Relaxed point defects in Zr3Zn3N (Fd-3m)

Each is one defect in a periodic cell, named by the atoms that it adds and removes. Nearby atoms may have rearranged, and its site needn't be the most stable one. Unless it was free, the lattice is the bulk crystal's, which may come from another functional.

One N vacancy (N7Zn24Zr24), relaxed in PBEsol:
55
Lattice="5.992 0 5.992 0 -5.992 -5.992 17.976 17.976 11.984" pbc="T T T"
Zn 2.442 -3.55 -3.532
Zr 4.482 -3.752 -1.527
Zr 2.24 -1.51 -1.527
Zr 7.504 1.512 -0.824
N 3.01 -2.982 -0.006
Zn 0.005 0.005 0.003
N 8.974 2.982 0.006
Zn 6.521 -3.514 0.537
Zn 2.478 0.529 0.537
Zr 4.48 -1.512 0.824
Zr 7.506 -0.804 1.514
Zr 5.188 1.514 1.514
Zr 9.744 1.51 1.527
Zr 7.502 3.752 1.527
N 8.988 0 2.996
N 5.992 2.996 2.996
Zn 5.46 -0.532 3.525
Zn 9.542 3.55 3.532
Zn 11.457 5.465 3.527
Zr 13.483 7.491 3.736
Zr 7.521 1.529 3.778
Zr 10.47 0.804 4.478
Zr 6.796 4.478 4.478
Zn 11.455 3.514 5.455
Zn 9.506 5.463 5.455
Zn 8.988 2.996 5.992
Zn 11.979 5.987 5.989
Zn 14.98 8.988 5.992
Zn 14.44 6.523 6.517
Zn 12.515 8.448 6.517
Zr 17.241 7.494 7.489
Zr 13.486 11.249 7.489
Zr 10.455 4.463 8.206
Zr 16.477 10.485 8.248
Zn 14.446 8.454 8.436
Zn 12.516 6.524 8.459
Zn 18.503 12.511 8.457
Zn 15 5.993 8.96
Zn 11.985 9.008 8.96
N 17.976 8.988 8.988
N 14.98 11.984 8.988
Zn 20.952 11.983 9.016
Zn 17.975 14.96 9.016
Zr 16.458 8.221 10.483
Zr 14.213 10.466 10.483
Zr 18.711 10.482 10.487
Zr 16.474 12.719 10.487
Zr 19.481 13.489 11.264
Zn 21.512 11.453 11.459
Zn 17.445 15.52 11.459
N 17.976 11.984 11.984
Zr 16.471 10.479 12.704
Zr 21.739 13.502 13.485
Zr 19.494 15.747 13.485
Zn 21.506 15.514 15.532
